Relaxed point defects in NaGe2N3 (Cmc21)

Each is one defect in a periodic cell, named by the atoms that it adds and removes. Nearby atoms may have rearranged, and its site needn't be the most stable one. Unless it was free, the lattice is the bulk crystal's, which may come from another functional.

One N vacancy (Ge24N35Na12, charge +3), loosely relaxed in r2SCAN:
71
Lattice="-9.8733 0 0 -4.9366 8.6671 0 0 0 -10.2494" pbc="T T T"
N -7.174 2.208 -8.549
N -2.697 2.21 -8.546
N -11.932 5.021 -8.487
N -7.812 5.022 -8.486
N -12.761 7.862 -8.494
N -6.991 7.861 -8.494
N -4.937 4.27 -8.212
Na -4.938 1.054 -8.052
N -9.874 7.347 -8.102
Na -9.875 3.825 -8
Na -4.943 6.644 -7.994
Ge -7.762 0.778 -7.669
Ge -2.108 0.778 -7.67
Ge -6.606 3.841 -7.716
Ge -3.268 3.839 -7.715
Ge -11.491 6.641 -7.721
Ge -8.258 6.639 -7.718
N -7.832 0.786 -5.881
N -2.043 0.784 -5.881
N -6.975 3.679 -5.905
N -2.901 3.679 -5.904
N -11.903 6.55 -5.91
N -7.852 6.554 -5.906
N -4.937 1.417 -5.686
N -9.873 4.249 -5.67
N -4.939 7.178 -5.671
Na -9.87 1.969 -5.255
Na -4.934 4.873 -5.327
Na -9.873 7.771 -5.34
Ge -11.503 4.864 -5.182
Ge -8.244 4.864 -5.182
Ge -13.171 7.703 -5.17
Ge -6.581 7.705 -5.169
Ge -6.548 2.031 -5.148
Ge -3.324 2.029 -5.148
N -11.883 5 -3.361
N -7.864 5 -3.359
N -12.798 7.878 -3.358
N -6.953 7.879 -3.357
N -6.944 2.107 -3.341
N -2.93 2.107 -3.339
N -9.873 1.54 -2.975
N -4.937 4.418 -3.021
N -9.875 7.322 -3.012
Na -4.942 0.931 -2.676
Na -9.88 3.853 -2.723
Na -4.946 6.708 -2.721
Ge -8.216 0.904 -2.65
Ge -1.657 0.904 -2.649
Ge -6.594 3.823 -2.643
Ge -3.28 3.822 -2.643
Ge -11.519 6.691 -2.641
Ge -8.231 6.691 -2.64
N -7.829 0.769 -0.813
N -2.038 0.77 -0.81
N -6.982 3.673 -0.817
N -2.886 3.671 -0.82
N -11.903 6.545 -0.807
N -7.844 6.547 -0.808
Na -9.865 1.941 -0.423
N -4.937 7.139 -0.361
N -4.934 1.355 -0.27
N -9.871 4.217 -0.328
Na -4.928 4.814 -0.267
Na -9.869 7.701 -0.223
Ge -6.612 2.003 -0.121
Ge -3.257 2.003 -0.118
Ge -11.533 4.87 -0.068
Ge -8.211 4.872 -0.068
Ge -13.14 7.749 -0.109
Ge -6.607 7.75 -0.107

One N vacancy (Ge24N35Na12, charge -3), loosely relaxed in r2SCAN:
71
Lattice="-9.8733 0 0 -4.9366 8.6671 0 0 0 -10.2494" pbc="T T T"
Ge -8.313 4.814 -10.126
N -6.913 2.045 -8.475
N -2.833 2.129 -8.5
N -11.775 5.003 -8.485
N -12.917 7.826 -8.471
N -7.01 7.885 -8.494
N -9.848 1.553 -8.079
N -4.853 4.375 -8.078
Na -9.72 3.881 -7.864
Ge -6.691 3.993 -7.855
N -9.981 7.561 -7.911
Ge -8.179 0.898 -7.774
Ge -1.636 0.878 -7.77
Na -4.895 1.122 -7.834
Ge -3.19 3.819 -7.763
Ge -8.374 6.544 -7.822
Ge -11.553 6.74 -7.753
Na -5.057 6.676 -7.84
N -7.795 0.734 -5.933
N -2.01 0.787 -5.919
N -6.964 3.64 -5.895
N -2.821 3.641 -5.922
N -11.99 6.506 -5.927
N -7.904 6.628 -5.84
N -4.904 1.38 -5.478
N -9.84 4.271 -5.515
Na -4.918 4.795 -5.464
N -4.967 7.149 -5.506
Na -9.832 1.944 -5.419
Na -9.914 7.741 -5.435
Ge -6.584 1.987 -5.192
Ge -3.241 1.985 -5.177
Ge -11.506 4.873 -5.176
Ge -8.154 4.907 -5.201
Ge -13.17 7.743 -5.177
Ge -6.641 7.764 -5.162
N -6.96 2.059 -3.358
N -7.791 5.006 -3.362
N -2.848 2.13 -3.343
N -11.925 5.005 -3.35
N -12.774 7.864 -3.344
N -6.985 7.92 -3.322
N -9.846 1.487 -3.06
N -4.934 4.362 -3.103
N -9.874 7.266 -3.056
Na -9.835 3.816 -2.931
Na -4.903 0.915 -2.831
Na -4.978 6.672 -2.849
Ge -8.202 0.886 -2.615
Ge -1.622 0.914 -2.605
Ge -6.588 3.761 -2.636
Ge -3.294 3.802 -2.622
Ge -11.513 6.676 -2.607
Ge -8.216 6.666 -2.605
N -6.98 3.605 -0.854
N -7.847 0.748 -0.784
N -1.985 0.817 -0.774
N -3.001 3.695 -0.772
N -7.852 6.546 -0.804
N -11.924 6.558 -0.78
N -9.942 4.284 -0.714
N -4.919 1.319 -0.459
N -4.976 7.145 -0.513
Na -9.82 2.013 -0.201
Na -5.035 4.834 -0.165
Ge -6.582 1.973 -0.059
Ge -3.286 1.977 -0.064
Ge -11.52 4.843 -0.104
Ge -13.205 7.733 -0.069
Na -9.852 7.686 -0.083
Ge -6.637 7.745 -0.068

One N vacancy (Ge24N35Na12, charge -1), loosely relaxed in r2SCAN:
71
Lattice="-9.8733 0 0 -4.9366 8.6671 0 0 0 -10.2494" pbc="T T T"
N -6.661 2.123 -8.485
N -3.158 2.131 -8.488
N -7.87 4.944 -8.477
N -11.881 4.96 -8.475
N -12.74 7.914 -8.477
N -7.04 7.893 -8.487
N -4.934 4.623 -8.055
N -9.883 7.238 -8.131
Na -9.883 3.703 -7.906
Na -4.949 6.893 -7.856
Na -4.915 0.824 -7.778
Ge -1.652 1.025 -7.837
Ge -8.203 1.074 -7.835
Ge -6.528 3.828 -7.771
Ge -3.339 3.83 -7.768
Ge -11.549 6.67 -7.756
Ge -8.221 6.652 -7.76
N -7.79 0.768 -5.939
N -2.087 0.763 -5.94
N -6.961 3.655 -5.938
N -2.914 3.656 -5.935
N -11.925 6.529 -5.921
N -7.831 6.527 -5.924
N -9.876 4.206 -5.57
N -4.936 1.346 -5.476
N -4.941 7.187 -5.505
Na -4.933 4.877 -5.383
Na -9.873 7.689 -5.364
Na -9.871 1.869 -5.313
Ge -6.6 1.975 -5.189
Ge -3.273 1.975 -5.188
Ge -11.537 4.844 -5.199
Ge -8.213 4.839 -5.201
Ge -13.136 7.783 -5.199
Ge -6.619 7.779 -5.196
N -7.003 2.131 -3.359
N -2.867 2.133 -3.358
N -11.912 4.996 -3.363
N -7.839 4.992 -3.364
N -12.751 7.9 -3.353
N -7.001 7.897 -3.352
N -9.873 1.493 -2.969
N -4.938 4.425 -3.023
N -9.876 7.259 -3.022
Na -4.938 0.916 -2.923
Na -9.881 3.807 -2.792
Na -4.942 6.752 -2.823
Ge -8.204 0.906 -2.601
Ge -1.668 0.905 -2.603
Ge -6.586 3.799 -2.629
Ge -3.29 3.8 -2.628
Ge -11.533 6.676 -2.627
Ge -8.22 6.672 -2.628
N -7.814 0.784 -0.77
N -2.051 0.781 -0.771
N -6.959 3.668 -0.798
N -2.916 3.674 -0.797
N -11.907 6.536 -0.792
N -7.843 6.53 -0.797
N -4.928 1.374 -0.655
N -4.938 7.212 -0.462
N -9.876 4.19 -0.419
Na -9.865 1.866 -0.213
Na -4.934 4.901 -0.212
Na -9.868 7.749 -0.222
Ge -6.52 1.983 -0.079
Ge -3.337 1.985 -0.079
Ge -11.527 4.848 -0.06
Ge -8.223 4.84 -0.062
Ge -13.135 7.761 -0.037
Ge -6.618 7.754 -0.041

One N vacancy (Ge24N35Na12, charge +2, atomic moments summing to 0.6 μB), loosely relaxed in r2SCAN:
71
Lattice="-9.8733 0 0 -4.9366 8.6671 0 0 0 -10.2494" pbc="T T T"
N -7.14 2.172 -8.516
N -2.722 2.179 -8.519
N -11.947 5.039 -8.486
N -7.799 5.039 -8.485
N -12.784 7.886 -8.493
N -6.976 7.889 -8.496
N -4.937 4.252 -8.211
N -9.876 7.319 -8.121
Na -4.938 0.977 -7.991
Na -9.874 3.859 -7.987
Na -4.949 6.618 -7.984
Ge -8.141 0.853 -7.711
Ge -1.73 0.852 -7.712
Ge -6.617 3.816 -7.726
Ge -3.257 3.817 -7.724
Ge -11.517 6.687 -7.73
Ge -8.234 6.686 -7.728
N -7.846 0.778 -5.902
N -2.025 0.777 -5.901
N -6.976 3.677 -5.909
N -2.898 3.677 -5.908
N -11.906 6.557 -5.912
N -7.848 6.562 -5.909
N -4.936 1.405 -5.655
N -9.872 4.249 -5.647
N -4.938 7.156 -5.647
Na -4.93 4.85 -5.325
Na -9.872 7.765 -5.348
Na -9.867 1.975 -5.224
Ge -6.571 2.004 -5.181
Ge -3.3 2.001 -5.181
Ge -11.509 4.87 -5.189
Ge -8.236 4.871 -5.189
Ge -13.168 7.726 -5.181
Ge -6.581 7.728 -5.18
N -6.959 2.108 -3.359
N -2.914 2.108 -3.358
N -11.889 5.003 -3.363
N -7.858 5.003 -3.361
N -12.792 7.884 -3.36
N -6.958 7.885 -3.36
N -9.873 1.541 -2.951
N -4.937 4.409 -3.005
N -9.875 7.323 -3.007
Na -4.944 6.707 -2.753
Na -4.944 0.953 -2.708
Na -9.88 3.856 -2.723
Ge -8.212 0.904 -2.641
Ge -1.661 0.905 -2.64
Ge -6.598 3.809 -2.642
Ge -3.275 3.809 -2.643
Ge -11.524 6.693 -2.639
Ge -8.226 6.694 -2.638
N -7.821 0.761 -0.808
N -2.046 0.764 -0.806
N -6.991 3.661 -0.815
N -2.88 3.661 -0.816
N -11.904 6.544 -0.805
N -7.845 6.546 -0.805
Na -9.867 1.929 -0.393
N -4.938 7.139 -0.41
N -4.935 1.363 -0.284
N -9.872 4.215 -0.327
Na -4.931 4.81 -0.274
Na -9.87 7.712 -0.224
Ge -6.617 1.994 -0.084
Ge -3.252 1.994 -0.084
Ge -11.535 4.872 -0.062
Ge -8.21 4.872 -0.062
Ge -13.146 7.743 -0.091
Ge -6.603 7.744 -0.09

One N vacancy (Ge24N35Na12, charge -2, atomic moments summing to 0.7 μB), loosely relaxed in r2SCAN:
71
Lattice="-9.8733 0 0 -4.9366 8.6671 0 0 0 -10.2494" pbc="T T T"
Ge -8.144 4.937 -10.08
N -6.882 1.958 -8.477
N -2.849 2.148 -8.5
N -11.877 5.017 -8.455
N -12.942 7.812 -8.458
N -7.024 7.917 -8.516
N -9.852 1.553 -8.099
N -4.955 4.349 -8.111
N -10.016 7.54 -7.966
Ge -6.744 3.826 -7.866
Na -9.814 3.871 -7.911
Ge -8.398 6.62 -7.908
Na -5.081 6.659 -7.864
Ge -8.203 0.874 -7.765
Ge -1.641 0.906 -7.773
Na -4.869 1.082 -7.83
Ge -3.28 3.82 -7.754
Ge -11.591 6.734 -7.733
N -7.861 6.563 -5.964
N -7.821 0.732 -5.923
N -2.024 0.789 -5.933
N -6.97 3.613 -5.91
N -2.882 3.657 -5.916
N -11.973 6.517 -5.902
N -9.86 4.266 -5.56
N -4.916 1.349 -5.481
N -4.967 7.136 -5.53
Na -9.84 1.955 -5.382
Na -4.964 4.797 -5.422
Na -9.89 7.702 -5.436
Ge -6.591 1.962 -5.184
Ge -3.261 1.982 -5.181
Ge -11.518 4.861 -5.178
Ge -8.177 4.874 -5.231
Ge -13.18 7.738 -5.171
Ge -6.644 7.749 -5.219
N -2.855 2.135 -3.355
N -7.794 5.009 -3.388
N -6.999 7.924 -3.38
N -6.962 2.076 -3.347
N -11.888 4.994 -3.338
N -12.788 7.867 -3.338
N -9.848 1.527 -3.018
N -4.927 4.381 -3.037
N -9.873 7.271 -3.043
Na -4.904 0.924 -2.839
Na -9.813 3.858 -2.754
Na -4.989 6.693 -2.846
Ge -8.206 0.891 -2.613
Ge -1.631 0.917 -2.632
Ge -6.591 3.775 -2.62
Ge -3.271 3.804 -2.617
Ge -11.52 6.684 -2.615
Ge -8.207 6.677 -2.635
N -7.82 0.739 -0.789
N -1.982 0.818 -0.798
N -6.987 3.624 -0.817
N -2.883 3.687 -0.786
N -11.897 6.554 -0.778
N -7.813 6.577 -0.834
N -4.897 1.37 -0.499
N -4.954 7.144 -0.51
N -9.816 4.298 -0.382
Na -9.811 1.99 -0.208
Na -4.963 4.819 -0.214
Na -9.849 7.728 -0.156
Ge -6.566 1.96 -0.066
Ge -3.259 1.99 -0.072
Ge -13.184 7.729 -0.063
Ge -6.602 7.775 -0.082
Ge -11.489 4.872 -0.037

One Ge vacancy (Ge23N36Na12, charge -4), loosely relaxed in r2SCAN:
71
Lattice="-9.8733 0 0 -4.9366 8.6671 0 0 0 -10.2494" pbc="T T T"
N -6.913 2.091 -8.493
N -2.877 2.154 -8.488
N -12.001 5.04 -8.486
N -12.766 7.896 -8.478
N -6.997 7.962 -8.484
N -7.794 5.028 -8.418
Na -9.794 3.98 -8.295
N -9.834 1.572 -8.073
Na -4.889 0.912 -7.988
N -4.951 4.411 -8.004
Na -4.98 6.744 -7.96
N -9.866 7.292 -7.967
Ge -8.169 0.925 -7.766
Ge -1.635 0.953 -7.761
Ge -6.662 3.827 -7.763
Ge -8.172 6.628 -7.757
Ge -3.286 3.814 -7.734
Ge -11.535 6.667 -7.741
N -7.786 0.746 -5.934
N -2.001 0.82 -5.915
N -6.993 3.62 -5.898
N -2.872 3.656 -5.902
N -11.954 6.525 -5.907
N -7.811 6.593 -5.876
N -4.899 1.353 -5.602
N -9.857 4.317 -5.597
N -4.942 7.194 -5.602
Na -9.806 2.016 -5.454
Na -4.955 4.86 -5.485
Na -9.868 7.688 -5.423
Ge -6.555 1.964 -5.195
Ge -3.266 1.987 -5.172
Ge -11.515 4.86 -5.161
Ge -8.185 4.889 -5.175
Ge -13.157 7.754 -5.182
Ge -6.592 7.798 -5.167
N -6.916 2.043 -3.382
N -7.796 5.003 -3.355
N -12.791 7.86 -3.352
N -6.973 7.948 -3.355
N -2.912 2.119 -3.33
N -11.937 4.977 -3.339
N -4.973 4.38 -3.221
N -9.83 1.528 -3.105
N -9.873 7.209 -3.089
Na -4.906 0.834 -2.713
Na -9.798 3.887 -2.663
Na -4.991 6.673 -2.734
Ge -8.193 0.903 -2.635
Ge -1.608 0.958 -2.615
Ge -6.579 3.753 -2.592
Ge -3.375 3.816 -2.624
Ge -11.522 6.656 -2.603
Ge -8.192 6.672 -2.54
N -6.883 3.51 -0.85
N -7.812 0.741 -0.813
N -1.889 0.954 -0.767
N -3.285 3.722 -0.756
N -12.004 6.53 -0.814
N -7.79 6.668 -0.808
N -10.039 4.275 -0.46
N -4.961 7.211 -0.4
N -4.878 1.079 -0.299
Na -9.666 2.106 -0.183
Ge -6.502 1.932 -0.116
Ge -3.312 1.972 -0.075
Ge -11.648 4.778 -0.119
Na -9.831 7.291 -0.09
Ge -13.166 7.757 -0.071
Ge -6.646 7.834 -0.1
Na -5.375 4.966 -0.043

One Ge vacancy (Ge23N36Na12, charge -3, atomic moments summing to 0.7 μB), loosely relaxed in r2SCAN:
71
Lattice="-9.8733 0 0 -4.9366 8.6671 0 0 0 -10.2494" pbc="T T T"
N -6.92 2.087 -8.493
N -2.859 2.16 -8.483
N -11.986 5.044 -8.465
N -12.768 7.889 -8.476
N -7 7.944 -8.494
N -7.875 4.987 -8.431
N -9.837 1.539 -8.076
Na -9.85 3.894 -8.142
Na -4.893 0.931 -7.968
N -4.964 4.412 -8.048
Na -4.977 6.745 -7.956
N -9.866 7.301 -8.011
Ge -8.168 0.917 -7.76
Ge -1.637 0.93 -7.755
Ge -6.679 3.829 -7.779
Ge -8.184 6.615 -7.778
Ge -3.308 3.81 -7.726
Ge -11.527 6.692 -7.726
N -7.783 0.747 -5.931
N -2.003 0.814 -5.914
N -6.985 3.624 -5.911
N -2.884 3.669 -5.899
N -11.935 6.533 -5.899
N -7.81 6.587 -5.899
N -4.897 1.36 -5.598
N -9.854 4.298 -5.589
N -4.937 7.187 -5.601
Na -4.97 4.856 -5.453
Na -9.81 1.992 -5.429
Na -9.85 7.701 -5.411
Ge -6.555 1.968 -5.197
Ge -3.262 1.987 -5.174
Ge -11.509 4.862 -5.165
Ge -8.179 4.888 -5.188
Ge -13.155 7.754 -5.182
Ge -6.592 7.789 -5.177
N -6.916 2.052 -3.386
N -7.785 5.015 -3.369
N -6.965 7.949 -3.362
N -2.895 2.126 -3.335
N -11.906 4.98 -3.332
N -12.792 7.857 -3.349
N -4.961 4.387 -3.167
N -9.824 1.536 -3.072
N -9.861 7.228 -3.075
Na -4.99 6.683 -2.753
Na -4.9 0.865 -2.724
Na -9.768 3.877 -2.729
Ge -8.182 0.903 -2.636
Ge -1.605 0.953 -2.617
Ge -6.587 3.757 -2.593
Ge -3.346 3.819 -2.637
Ge -11.509 6.674 -2.622
Ge -8.176 6.683 -2.552
N -6.965 3.523 -0.858
N -7.774 0.723 -0.821
N -1.889 0.931 -0.767
N -3.166 3.716 -0.768
N -11.937 6.556 -0.797
N -7.825 6.66 -0.803
N -10.161 4.1 -0.493
N -4.947 7.199 -0.415
N -4.873 1.17 -0.328
Na -9.655 1.977 -0.164
Ge -6.517 1.963 -0.112
Ge -3.281 1.973 -0.064
Ge -11.724 4.858 -0.063
Na -5.414 4.966 -0.08
Na -9.826 7.512 -0.119
Ge -13.159 7.762 -0.065
Ge -6.644 7.809 -0.104

One interstitial N atom (Ge24N37Na12, charge +1), loosely relaxed in r2SCAN:
73
Lattice="-9.8733 0 0 -4.9366 8.6671 0 0 0 -10.2494" pbc="T T T"
N -9.874 6.376 -9.36
N -6.972 2.094 -8.467
N -2.892 2.099 -8.47
N -12.018 4.986 -8.469
N -7.73 4.986 -8.467
N -12.66 7.931 -8.503
N -7.09 7.932 -8.502
N -9.875 6.747 -8.155
N -9.871 1.46 -8.142
N -4.937 4.393 -8.108
Na -4.93 0.888 -7.998
Na -9.875 3.8 -7.973
Na -4.941 6.744 -8.008
Ge -8.209 0.912 -7.726
Ge -1.66 0.914 -7.727
Ge -6.561 3.748 -7.724
Ge -3.312 3.749 -7.724
Ge -11.755 6.596 -7.655
Ge -7.997 6.597 -7.656
N -7.837 0.764 -5.904
N -2.037 0.767 -5.905
N -6.968 3.636 -5.902
N -2.91 3.638 -5.901
N -11.92 6.546 -5.841
N -7.83 6.548 -5.842
N -4.936 1.32 -5.613
N -9.874 4.274 -5.645
N -4.939 7.154 -5.644
Na -9.865 1.957 -5.346
Na -4.934 4.842 -5.342
Na -9.871 7.686 -5.259
Ge -6.582 1.954 -5.177
Ge -3.293 1.955 -5.177
Ge -11.527 4.815 -5.172
Ge -8.222 4.815 -5.173
Ge -13.19 7.769 -5.162
Ge -6.56 7.771 -5.163
N -11.889 4.966 -3.356
N -7.86 4.966 -3.357
N -12.799 7.889 -3.352
N -6.958 7.891 -3.355
N -6.963 2.104 -3.35
N -2.912 2.106 -3.35
N -9.875 1.521 -2.996
N -4.939 4.405 -2.993
N -9.877 7.292 -2.976
Na -4.939 0.993 -2.799
Na -9.879 3.822 -2.687
Ge -11.556 6.665 -2.664
Ge -8.198 6.664 -2.665
Na -4.953 6.71 -2.674
Ge -8.217 0.915 -2.622
Ge -1.661 0.917 -2.624
Ge -6.594 3.793 -2.604
Ge -3.283 3.794 -2.604
N -12.029 6.517 -0.878
N -7.721 6.518 -0.88
N -7.804 0.775 -0.8
N -2.072 0.774 -0.802
N -7.02 3.676 -0.788
N -2.855 3.678 -0.789
Na -9.871 7.896 -0.655
N -4.936 1.434 -0.401
N -9.872 4.195 -0.32
N -4.939 7.176 -0.314
Na -9.873 1.89 -0.223
Na -4.931 4.831 -0.224
Ge -6.608 2.017 -0.057
Ge -3.264 2.018 -0.058
Ge -13.136 7.773 -0.079
Ge -6.615 7.774 -0.077
Ge -11.513 4.94 -0.03
Ge -8.233 4.939 -0.031

One interstitial N atom (Ge24N37Na12, charge +3), loosely relaxed in r2SCAN:
73
Lattice="-9.8733 0 0 -4.9366 8.6671 0 0 0 -10.2494" pbc="T T T"
N -10.912 2.229 -8.731
N -7.05 2.186 -8.555
N -2.356 2.109 -8.503
N -7.79 5.009 -8.478
N -11.971 5.088 -8.549
N -12.837 7.956 -8.512
N -7.005 7.805 -8.45
N -4.893 4.159 -8.258
Na -4.868 6.465 -8.199
N -9.914 7.292 -8.108
Na -4.789 0.961 -7.993
N -10.093 1.416 -8.023
Na -9.859 4.11 -7.956
Ge -8.106 0.958 -7.797
Ge -11.587 6.739 -7.768
Ge -6.594 3.797 -7.738
Ge -3.216 3.857 -7.741
Ge -8.275 6.648 -7.725
Ge -1.266 0.131 -7.178
N -7.945 0.888 -5.971
N -12.092 6.562 -5.976
N -5.15 7.536 -5.969
N -6.983 3.718 -5.918
N -2.926 3.662 -5.931
N -7.929 6.543 -5.876
N -2.133 0.719 -5.702
N -5.002 1.398 -5.686
N -9.935 4.304 -5.639
Na -4.949 4.955 -5.385
Na -9.973 7.756 -5.388
Ge -13.264 7.848 -5.298
Ge -6.614 2.03 -5.209
Ge -3.383 1.994 -5.183
Na -9.974 2.05 -5.237
Ge -11.579 4.906 -5.207
Ge -8.285 4.861 -5.172
Ge -6.785 7.684 -4.986
N -12.906 7.904 -3.463
N -6.977 2.126 -3.386
N -2.971 2.11 -3.354
N -11.956 5.036 -3.396
N -7.889 5.022 -3.352
N -6.94 7.82 -3.193
N -4.966 4.444 -3.064
N -9.906 1.58 -2.975
N -9.919 7.339 -3.039
Na -9.936 3.908 -2.806
Ge -8.244 0.938 -2.689
Na -4.974 0.958 -2.693
Ge -6.622 3.829 -2.664
Ge -3.314 3.824 -2.67
Ge -11.59 6.734 -2.699
Ge -1.681 0.934 -2.634
Ge -8.307 6.672 -2.556
Na -4.935 6.703 -2.608
N -7.786 0.803 -0.863
N -11.966 6.603 -0.867
N -1.994 0.81 -0.789
N -6.968 3.688 -0.829
N -2.865 3.707 -0.847
N -7.863 6.596 -0.748
Na -9.796 2.108 -0.539
N -9.856 4.395 -0.496
Na -4.916 4.812 -0.305
N -4.952 7.16 -0.341
N -4.866 1.385 -0.24
Na -9.911 7.717 -0.213
Ge -6.569 2.025 -0.103
Ge -3.202 2.043 -0.128
Ge -11.524 4.946 -0.126
Ge -8.189 4.901 -0.062
Ge -13.166 7.812 -0.119
Ge -6.612 7.792 -0.049

One interstitial N atom (Ge24N37Na12, charge -1), loosely relaxed in r2SCAN:
73
Lattice="-9.8733 0 0 -4.9366 8.6671 0 0 0 -10.2494" pbc="T T T"
N -1.891 1.361 -10.198
Ge -3.43 2.279 -10.084
N -6.945 2.109 -8.46
N -7.906 4.944 -8.493
N -6.927 7.793 -8.54
N -11.934 5.06 -8.434
N -12.737 7.93 -8.447
N -3.142 2.268 -8.231
Ge -1.719 0.975 -8.107
N -9.859 1.571 -8.051
N -5.004 4.54 -8.059
N -9.841 7.313 -8.135
Na -9.952 3.849 -7.876
Na -4.89 6.807 -7.877
Na -4.979 0.92 -7.783
Ge -8.195 6.656 -7.78
Ge -8.223 0.937 -7.72
Ge -6.618 3.807 -7.737
Ge -11.493 6.729 -7.718
Ge -3.351 3.957 -7.602
N -2.076 0.765 -6.079
N -7.793 6.503 -5.963
N -7.798 0.773 -5.897
N -7.006 3.626 -5.917
N -11.858 6.585 -5.88
N -2.951 3.756 -5.793
N -4.898 7.162 -5.553
N -4.91 1.374 -5.475
Na -9.907 1.914 -5.453
N -9.895 4.258 -5.537
Na -5.023 4.861 -5.32
Na -9.792 7.732 -5.335
Ge -6.581 7.789 -5.297
Ge -6.572 1.971 -5.153
Ge -3.225 1.978 -5.207
Ge -8.225 4.844 -5.196
Ge -13.122 7.769 -5.164
Ge -11.526 4.907 -5.116
N -6.958 7.849 -3.465
N -2.803 2.133 -3.351
N -7.844 4.958 -3.375
N -6.946 2.083 -3.327
N -11.904 5.035 -3.288
N -12.731 7.878 -3.329
N -9.83 1.492 -3.052
N -4.954 4.369 -3.022
N -9.821 7.3 -3.006
Na -4.841 0.964 -2.781
Na -9.906 3.785 -2.807
Na -4.905 6.695 -2.829
Ge -1.599 0.831 -2.683
Ge -8.171 6.655 -2.665
Ge -8.19 0.887 -2.614
Ge -6.602 3.769 -2.617
Ge -3.286 3.806 -2.597
Ge -11.469 6.709 -2.573
N -2.108 0.351 -0.981
N -7.742 6.365 -0.862
N -7.823 0.744 -0.78
N -7.048 3.583 -0.803
N -3.062 3.888 -0.74
N -11.74 6.649 -0.724
N -4.919 1.462 -0.454
N -9.942 4.257 -0.466
N -4.803 7.016 -0.437
Na -9.686 2.015 -0.182
Na -5.084 4.81 -0.183
Na -9.63 7.825 -0.241
Ge -8.277 4.785 -0.076
Ge -6.498 7.512 -0.101
Ge -6.598 1.945 -0.045
Ge -11.558 4.923 -0.032
Ge -13.082 7.735 -0.031

One interstitial N atom (Ge24N37Na12, charge -3), loosely relaxed in r2SCAN:
73
Lattice="-9.8733 0 0 -4.9366 8.6671 0 0 0 -10.2494" pbc="T T T"
N -1.449 1.118 -9.93
N -11.984 5.025 -8.491
N -12.764 7.923 -8.465
N -6.915 2.092 -8.422
N -7.941 4.9 -8.444
N -6.983 7.806 -8.444
N -3.101 2.183 -8.34
N -5.026 4.518 -8.075
N -9.883 7.242 -8.144
Ge -1.62 0.998 -8.014
Na -4.946 6.782 -8.017
Na -4.921 0.875 -7.88
N -9.785 1.669 -7.761
Na -9.975 3.903 -7.8
Ge -8.212 6.634 -7.773
Ge -11.546 6.69 -7.751
Ge -8.186 0.93 -7.674
Ge -6.633 3.795 -7.702
Ge -3.38 3.852 -7.727
N -2.029 0.769 -6.06
N -7.823 6.491 -5.956
N -7.729 0.733 -5.862
N -6.99 3.641 -5.86
N -2.929 3.728 -5.906
N -11.853 6.554 -5.899
N -4.861 7.139 -5.699
N -4.901 1.369 -5.534
N -9.868 4.254 -5.453
Na -9.861 1.914 -5.373
Ge -6.547 7.752 -5.386
Ge -3.212 1.972 -5.28
Na -4.964 4.853 -5.332
Na -9.801 7.718 -5.336
Ge -13.121 7.737 -5.18
Ge -6.546 1.969 -5.13
Ge -11.532 4.871 -5.147
Ge -8.205 4.881 -5.091
N -6.84 7.813 -3.592
N -2.776 2.17 -3.482
N -6.957 2.098 -3.309
N -11.951 5.031 -3.332
N -7.823 5.064 -3.28
N -12.786 7.869 -3.332
N -4.942 4.361 -2.977
N -9.861 7.275 -3.026
N -9.873 1.51 -2.922
Ge -1.678 0.809 -2.753
Na -9.895 3.848 -2.784
Na -4.944 6.677 -2.767
Na -4.795 0.94 -2.702
Ge -8.207 0.89 -2.588
Ge -6.625 3.81 -2.585
Ge -3.269 3.753 -2.627
Ge -11.502 6.695 -2.596
Ge -8.13 6.924 -2.506
N -2.8 0.139 -1.461
N -7.746 0.737 -0.779
N -7.018 3.579 -0.762
N -2.907 3.608 -0.801
N -11.904 6.543 -0.769
N -7.696 6.424 -0.748
N -9.893 4.312 -0.463
N -4.881 1.366 -0.362
N -4.941 7.154 -0.445
Na -9.767 7.711 -0.251
Na -4.974 4.826 -0.221
Na -9.494 2.129 -0.101
Ge -11.561 4.834 -0.066
Ge -13.166 7.751 -0.059
Ge -6.601 7.945 -0.097
Ge -3.127 1.848 -0.031
Ge -6.513 1.943 -0.005
Ge -8.218 4.841 -0.049

One interstitial N atom (Ge24N37Na12, charge +2, atomic moments summing to 0.7 μB), loosely relaxed in r2SCAN:
73
Lattice="-9.8733 0 0 -4.9366 8.6671 0 0 0 -10.2494" pbc="T T T"
N -9.876 6.699 -9.222
N -6.974 2.088 -8.472
N -2.896 2.092 -8.473
N -11.989 4.974 -8.478
N -7.761 4.973 -8.476
N -12.702 7.936 -8.505
N -7.051 7.937 -8.505
N -9.873 1.478 -8.156
N -4.938 4.397 -8.108
Na -4.935 0.92 -7.972
Na -9.877 3.805 -7.97
Na -4.941 6.743 -8.014
N -9.876 6.899 -8.046
Ge -8.225 0.925 -7.722
Ge -1.649 0.928 -7.723
Ge -6.562 3.736 -7.722
Ge -3.315 3.737 -7.722
Ge -11.894 6.577 -7.64
Ge -7.859 6.577 -7.639
N -7.843 0.76 -5.906
N -2.033 0.76 -5.906
N -6.971 3.631 -5.904
N -2.908 3.634 -5.903
N -11.946 6.533 -5.839
N -7.805 6.534 -5.839
N -9.875 4.292 -5.652
N -4.936 1.319 -5.612
N -4.938 7.155 -5.642
Na -9.87 1.97 -5.339
Na -4.934 4.845 -5.34
Na -9.873 7.68 -5.286
Ge -6.583 1.946 -5.182
Ge -3.291 1.947 -5.182
Ge -11.528 4.804 -5.162
Ge -8.222 4.803 -5.163
Ge -13.199 7.776 -5.144
Ge -6.551 7.777 -5.144
N -6.963 2.095 -3.358
N -2.911 2.097 -3.356
N -11.894 4.958 -3.348
N -7.858 4.956 -3.348
N -12.799 7.881 -3.338
N -6.949 7.881 -3.337
N -9.874 1.519 -2.993
N -4.94 4.396 -2.99
N -9.874 7.271 -3.015
Na -4.939 0.98 -2.845
Na -9.882 3.818 -2.684
Ge -11.548 6.656 -2.663
Ge -8.2 6.654 -2.664
Na -4.94 6.695 -2.706
Ge -8.217 0.912 -2.622
Ge -1.658 0.913 -2.622
Ge -6.591 3.775 -2.621
Ge -3.288 3.777 -2.621
N -7.816 0.761 -0.799
N -2.057 0.761 -0.799
N -7.013 3.641 -0.799
N -2.863 3.645 -0.8
N -11.96 6.53 -0.842
N -7.786 6.528 -0.843
Na -9.861 7.908 -0.759
N -4.935 1.42 -0.417
N -9.873 4.28 -0.3
N -4.937 7.127 -0.34
Na -9.867 1.93 -0.231
Na -4.937 4.792 -0.231
Ge -6.607 1.981 -0.056
Ge -3.265 1.983 -0.057
Ge -11.557 4.886 -0.068
Ge -8.19 4.884 -0.068
Ge -13.146 7.757 -0.091
Ge -6.602 7.757 -0.09
